Relaxed surfaces of Cu2ZnSnSe4 (I-42m)

Miller indices refer to the conventional cell with roughly a = 5.8 Å, c = 11.5 Å. A slab's termination, or an adsorbate's site, needn't be the most stable one. Unless it was free, the lattice is the bulk crystal's, which may come from another functional.

A (001) slab (6 Cu, 12 Se, 3 Sn and 3 Zn atoms), relaxed in r2SCAN:
24
Lattice="5.69 0 0 0 5.69 0 0 0 31.405" pbc="T T F"
Cu 0 2.845 8.302
Se 4.15 1.236 8.434
Se 1.54 4.454 8.434
Zn 0 0 9.961
Sn 2.845 2.845 9.994
Se 1.364 1.377 11.531
Se 4.326 4.313 11.531
Cu 2.845 0 12.837
Cu 0 2.845 12.858
Se 4.215 1.47 14.171
Se 1.475 4.22 14.171
Sn 0 0 15.702
Zn 2.845 2.845 15.702
Se 1.475 1.47 17.234
Se 4.215 4.22 17.234
Cu 0 2.845 18.547
Cu 2.845 0 18.568
Se 4.326 1.377 19.873
Se 1.364 4.313 19.873
Zn 0 0 21.444
Sn 2.845 2.845 21.411
Se 1.54 1.236 22.971
Se 4.15 4.454 22.971
Cu 0 2.845 23.103

A (001) slab (6 Cu, 12 Se, 3 Sn and 3 Zn atoms), relaxed in r2SCAN with the first 12 atoms held:
24
Lattice="5.69 0 0 0 5.69 0 0 0 30.0833" pbc="T T F"
Se 1.473 1.473 11.527
Se 4.217 4.217 11.527
Cu 2.845 0 12.848
Cu 0 2.845 12.848
Se 4.318 1.372 14.17
Se 1.372 4.318 14.17
Zn 0 0 15.702
Sn 2.845 2.845 15.702
Se 1.372 1.372 17.235
Se 4.318 4.318 17.235
Cu 2.845 0 18.557
Cu 0 2.845 18.557
Cu 2.845 0 7.49
Cu 0 2.845 7.49
Se 4.04 1.65 8.276
Se 1.65 4.04 8.276
Sn 0 0 9.862
Zn 2.845 2.845 10.122
Se 4.229 1.461 19.844
Se 1.461 4.229 19.844
Zn 2.845 2.845 21.441
Sn 0 0 21.465
Se 1.464 1.464 22.885
Se 4.226 4.226 22.885

A (112) slab (8 Cu, 16 Se, 4 Sn and 4 Zn atoms), relaxed in r2SCAN with the first 16 atoms held:
32
Lattice="6.9838 0 0 0 8.0469 0 0 0 25.0288" pbc="T T F"
Se 1.095 1.94 10.429
Se 1.095 6.107 10.429
Se 4.801 4.023 10.492
Se 4.718 0 10.609
Zn 2.348 0 11.312
Cu 5.84 2.012 11.312
Sn 2.348 4.023 11.312
Cu 5.84 6.035 11.312
Se 5.761 2.083 13.717
Se 5.761 5.964 13.717
Se 2.483 0 13.78
Se 2.4 4.023 13.897
Sn 0.03 0 14.6
Cu 3.522 2.012 14.6
Zn 0.03 4.023 14.6
Cu 3.522 6.035 14.6
Se 3.453 2.067 7.129
Se 3.453 5.98 7.129
Se 0.153 0 7.203
Se 0.079 4.023 7.317
Zn 4.728 4.023 7.94
Sn 4.696 0 7.98
Cu 1.165 2.041 7.971
Cu 1.165 6.006 7.971
Se 3.501 2.068 17.042
Se 3.501 5.979 17.042
Se 0.028 4.023 17.061
Se 0.042 0 17.244
Zn 4.596 0 17.275
Cu 1.195 2.033 17.277
Cu 1.195 6.014 17.277
Sn 4.728 4.023 18.471

A (110) slab (6 Cu, 12 Se, 3 Sn and 3 Zn atoms), relaxed in r2SCAN with the first 8 atoms held:
24
Lattice="6.9838 0 0 -2.3479 6.5773 0 0 0 24.4102" pbc="T T F"
Cu 3.492 0 11.235
Se 3.571 2.406 11.163
Cu -1.174 3.289 11.235
Se -1.095 5.694 11.307
Zn 0 0 13.247
Se -0.135 2.469 13.247
Sn 2.318 3.289 13.247
Se 2.266 5.874 13.247
Se 3.512 2.447 7.096
Se -1.119 5.711 7.091
Cu 3.19 0.253 7.732
Cu 5.471 3.488 7.732
Zn 2.426 3.212 9.055
Sn -2.308 6.549 9.168
Se 0.008 2.565 9.262
Se 2.223 5.708 9.262
Se -1.133 5.721 15.18
Cu -1.156 3.319 15.301
Cu 1.121 6.55 15.301
Se 3.546 2.423 15.35
Zn 1.891 3.589 16.786
Se -0.17 2.557 17.337
Se 2.171 5.878 17.337
Sn -2.21 6.48 17.541

A (111) slab (12 Cu, 24 Se, 6 Sn and 6 Zn atoms), relaxed in r2SCAN with the first 19 atoms held:
48
Lattice="8.0469 0 0 -4.0234 12.1049 0 0 0 25.2222" pbc="T T F"
Zn 0 6.721 10.493
Sn 4.023 6.721 10.493
Se 4.023 2.138 10.935
Se 0 2.09 11.07
Cu 2.012 3.361 11.441
Cu 6.035 3.361 11.441
Se -2.083 10.659 11.881
Se 2.083 10.659 11.881
Zn 0 0 12.39
Sn 4.023 0 12.39
Se 0 7.522 12.832
Se 4.023 7.474 12.967
Cu -2.012 8.744 13.339
Cu 2.012 8.744 13.339
Se 2.083 3.938 13.778
Se 5.964 3.938 13.778
Sn 0 5.384 14.287
Zn 4.023 5.384 14.287
Se 0 0.801 14.729
Se 0 3.305 7.123
Se 4.023 3.29 7.189
Cu 2.021 4.041 8.011
Cu 6.026 4.041 8.011
Se -1.948 11.911 8.091
Se 1.948 11.911 8.091
Zn 4.023 1.276 8.513
Sn 0 1.202 8.593
Se 4.023 8.802 9.041
Se 0 8.724 9.187
Cu -1.974 9.964 9.536
Cu 1.974 9.964 9.536
Se 1.935 5.26 10.009
Se 6.112 5.26 10.009
Se 4.023 0.775 14.876
Cu 1.979 2.038 15.313
Cu 6.068 2.038 15.313
Zn 0 10.561 15.596
Se -2.062 9.401 15.688
Se 2.062 9.401 15.688
Cu -2.017 7.217 16.51
Cu 2.017 7.217 16.51
Se 4.023 6.035 16.636
Sn 4.023 11.069 16.689
Se 0 6.025 16.822
Zn 0 3.609 17.475
Se 2.047 2.447 17.663
Se 6 2.447 17.663
Sn 4.023 4.054 18.512
